Relaxed surfaces of ZnMg2 (P-3)

Miller indices refer to the conventional cell with roughly a = 5.3 Å, c = 16.6 Å. A slab's termination, or an adsorbate's site, needn't be the most stable one. Unless it was free, the lattice is the bulk crystal's, which may come from another functional.

A (0001) slab (14 Mg and 7 Zn atoms), relaxed in r2SCAN with the first 8 atoms held:
21
Lattice="5.3283 0 0 -2.6641 4.6144 0 0 0 28.3086" pbc="T T F"
Zn 0 0 11.592
Mg 0 3.076 12.107
Zn 1.358 0.762 13.647
Zn 3.989 0.795 13.647
Zn 2.645 3.058 13.647
Mg 0 3.076 15.261
Mg 0 0 16.021
Mg 2.664 1.538 16.025
Mg 0 0 7.043
Mg 0 3.076 7.028
Mg 2.664 1.538 7.927
Zn 0.004 1.555 9.502
Zn -1.319 3.834 9.502
Zn 1.316 3.84 9.502
Mg 2.664 1.538 11.08
Mg -0.878 1.558 18.554
Mg 1.754 3.075 18.554
Mg -0.876 4.595 18.554
Mg 3.551 0.003 21.234
Mg 0.891 1.538 21.234
Mg 3.551 3.074 21.234

A (0001) slab (14 Mg and 7 Zn atoms), relaxed in r2SCAN:
21
Lattice="5.3283 0 0 -2.6641 4.6144 0 0 0 28.1614" pbc="T T F"
Mg 3.527 0.033 7.099
Mg 0.929 1.544 7.099
Mg 3.536 3.038 7.099
Mg 0 0 9.619
Mg 0 3.076 9.622
Mg 2.664 1.538 10.342
Zn 0.018 1.557 12.013
Zn -1.324 3.82 12.013
Zn 1.306 3.851 12.013
Mg 2.664 1.538 13.558
Zn 0 0 14.081
Mg 0 3.076 14.603
Zn 1.358 0.763 16.149
Zn 3.988 0.794 16.149
Zn 2.646 3.057 16.149
Mg 0 3.076 17.819
Mg 0 0 18.543
Mg 2.664 1.538 18.539
Mg -0.872 1.577 21.062
Mg 1.735 3.071 21.062
Mg -0.863 4.581 21.062
